Computed properties of ZrTe2Cl2 (C2/m)

This crystal was derived from ZrSe2Cl2 (C2/m; itself a constructed crystal) by replacing Se by Te.

Method
r2SCAN+D3(BJ): meta-GGA DFT (our DFT code), gave the structure
rVV10: plane-wave DFT (our DFT code), relaxed for itself
vdW-DF3-opt1: plane-wave DFT (Quantum ESPRESSO), relaxed for itself

Computing times, on virtual CPUs of a shared AMD EPYC server
Method | k-points | One run
r2SCAN+D3(BJ) (our DFT code) | 6×6×5 | 89 s on 1 CPU
rVV10 (our DFT code) | 6×6×5 | 68 s on 1 CPU
vdW-DF3-opt1 (Quantum ESPRESSO) | 6×6×5 | not given
r2SCAN (VASP) | 6×6×5 | not given
HSE06+D3(BJ) (VASP) | 3×3×3 | not given
One run is the wall time to compute the 10-atom cell from scratch, at fixed geometry with those k-points, plus any analysis of its bands, orbitals and charges, which differs between methods.

vdW-DF3-opt1 is a nonlocal van der Waals functional of the third generation, whose exchange and kernel were fitted together to molecular dimers. The density of states is a broadened average over interpolated bands, and can be 20% or more from the value at the Fermi level itself.

Properties
Method | Formation energy (eV/atom) | Volume per atom (Å³) | Density of states within 0.4 eV of E_F (states/eV per atom)
r2SCAN+D3(BJ) | −1.361 | 27.93 | 0.17
rVV10 | −1.226 | 28.54 | 0.20
vdW-DF3-opt1 | −1.258 | 27.11 | 0.20

It has no band gap in r2SCAN+D3(BJ), and the states at the Fermi level are mainly Te p and Zr d.

Stability
At 0 K, r2SCAN+D3(BJ) finds no imaginary vibration at the zone centre.

Structure
data_ZrTe2Cl2
_symmetry_space_group_name_H-M 'C2/m'
_symmetry_Int_Tables_number 12
_cell_length_a 6.669
_cell_length_b 12.847
_cell_length_c 7.233
_cell_angle_alpha 90
_cell_angle_beta 115.67
_cell_angle_gamma 90
loop_
_atom_site_label
_atom_site_fract_x
_atom_site_fract_y
_atom_site_fract_z
Cl1 0.2887 0.2798 0.2263
Te1 0.131 0 0.3568
Te2 0.3805 0 0.1389
Zr1 0 0.1493 0